Trigonal ZnIrH6 from first principles

ZnIrH6 was modelled from ZnIrF6 (R-3; itself a constructed crystal) by replacing F by H.

The geometry is from r2SCAN (VASP, 520 eV cutoff) under symmetry constraints. Single-point runs followed with RPA@r2SCAN (VASP). Values from PBEsol (GPAW) and the machine-learned potential SevenNet-l3i5 follow a separate relaxation.

Computing times, on virtual CPUs of a shared Intel Xeon server
Method | k-points | One run
r2SCAN (VASP) | 8×8×8 | not given
r2SCAN (GPAW) | 8×8×8 | 1.9 min on 4 CPUs
PBEsol (GPAW) | 8×8×8 | 64 s on 2 CPUs
RPA@r2SCAN (VASP) | n/a | not given
SevenNet-l3i5 | n/a | under 1 s on 1 CPU
One run is the wall time to compute the 8-atom cell from scratch, at fixed geometry with those k-points, plus any analysis of its bands, orbitals and charges, which differs between methods. The RPA's time for a cell covers about twenty starts of its program, on the primitive cell and several k-meshes, which count as one run.

The cell's proportions changed by 28% as it relaxed. A machine-learned potential finds that this structure, once disturbed, distorts and gains at least 263 meV per atom. The RPA's numerical error is about 5 meV per atom in a crystal with a clear gap and 15 in one without (40 in a magnetic metal), or at times three times that, so it doesn't resolve smaller differences. The density of states is a broadened average over interpolated bands, and can be 20% or more from the value at the Fermi level itself.

Trigonal, R-3 (No. 148, hexagonal axes), with a = 4.591 Å, c = 10.025 Å
H 18f (0.0079, 0.3464, 0.0909)
Zn 3a (0, 0, 0)
Ir 3b (0, 0, 1/2)

Property | r2SCAN | PBEsol | RPA@r2SCAN | SevenNet-l3i5
Formation energy (eV/atom) | 0.270 | 0.229 | 0.397 | 0.137
Volume per atom (Å³) | 7.63 | 7.22 | n/a | 10.31
Bulk modulus (GPa) | n/a | n/a | n/a | 29
Density of states at E_F (states/eV per atom) | 0.18 | 0.14 | n/a | n/a

It has no band gap in r2SCAN, and the states at the Fermi level are mainly Ir d. The hybrid HSE06 in the program VASP has no result, as it failed a test of convergence.

At 0 K, SevenNet-l3i5 finds it unstable, with imaginary vibration in a supercell of 64 atoms (down to 94i cm⁻¹). In r2SCAN it is unstable against its elements.